Relaxed structures: Al0.3125Ga0.6875As/In0.25Al0.6875Ga0.0625P on GaAs(001)

Each layer is strained to the substrate's lattice, and an alloy is one quasirandom cell.

A superlattice of the two layers (Al25As24Ga16In7P24), relaxed in r2SCAN:
96
Lattice="7.9917 0 0 0 7.9917 0 0 0 33.3899" pbc="T T T"
Al 7.97 4.015 0.691
Al 4.015 7.97 0.745
Al 7.97 7.969 0.691
Ga 4.015 4.016 0.754
As 1.981 3.997 2.111
As 1.984 7.989 2.104
As 6.007 7.971 2.148
As 6.012 4.014 2.155
Ga 1.993 1.995 3.528
Al 5.998 1.994 3.536
Ga 1.993 5.995 3.529
Ga 6 5.994 3.573
As 0.001 1.998 4.948
As 3.995 1.997 4.94
As 0.011 5.993 4.962
As 3.986 5.994 4.953
Ga 0.006 0.001 6.362
Ga 3.99 0.001 6.361
Ga 0.006 3.994 6.361
Ga 3.99 3.994 6.36
As 1.996 0.003 7.775
As 5.996 -0.001 7.767
As 1.995 3.992 7.774
As 5.997 3.995 7.766
Al 1.99 1.999 9.182
Ga 5.998 1.998 9.177
Ga 1.993 5.992 9.176
Ga 5.999 5.992 9.179
As 0.003 1.996 10.606
As 3.992 1.995 10.573
As 0.003 5.996 10.61
As 3.994 5.997 10.579
Al 0.001 0.003 12.027
Al 3.996 0.004 11.984
Al 0 3.994 12.017
Ga 3.994 3.994 11.979
As 2.024 0.004 13.42
As 5.97 0.014 13.408
As 2.019 3.993 13.415
As 5.973 3.982 13.401
Ga 2.048 2.002 14.845
Al 5.952 2.002 14.839
Ga 2.046 5.991 14.832
Ga 5.95 5.99 14.788
As 7.974 5.99 16.116
As 7.99 2.004 16.157
As 4.006 2.01 16.341
As 4.023 5.985 16.296
Al 4.014 7.973 17.728
Al 4.015 4.018 17.771
In 7.966 4.017 17.766
In 7.963 7.973 17.754
P 2.094 4.103 19.143
P 2.109 7.885 19.101
P 5.871 0 19.2
P 5.891 3.999 19.24
In 2.049 1.98 20.52
Al 5.941 1.981 20.534
Al 2.045 6.014 20.529
Al 5.944 6.014 20.535
P 0 6.097 21.78
P 7.896 1.9 21.859
P 3.994 5.996 21.921
P 4.094 1.999 22.001
Al 7.976 7.978 23.243
Al 4.01 4.01 23.261
In 7.975 4.015 23.25
Al 4.011 7.98 23.258
P 2.105 3.998 24.65
P 2.01 7.991 24.561
P 5.983 7.98 24.589
P 5.882 4.004 24.681
Ga 2.049 1.98 25.925
Al 5.95 1.977 25.93
Al 2.05 6.013 25.925
Al 5.95 6.012 25.928
P 0.002 1.994 27.139
P 7.988 5.996 27.109
P 4 1.978 27.343
P 4.01 6.014 27.317
Al 4.009 4.011 28.648
In 7.971 4.01 28.646
Al 4.008 7.977 28.681
In 7.969 7.977 28.656
P 2.096 4.093 30.025
P 2.088 7.892 30.043
P 5.893 0.002 30.127
P 5.889 3.994 30.109
In 2.032 2.002 31.439
Al 5.955 2.003 31.435
Al 2.032 5.987 31.43
Al 5.956 5.988 31.428
P 7.988 5.99 32.716
P 7.888 2 32.81
P 3.996 5.991 32.793
P 4.097 1.999 32.887
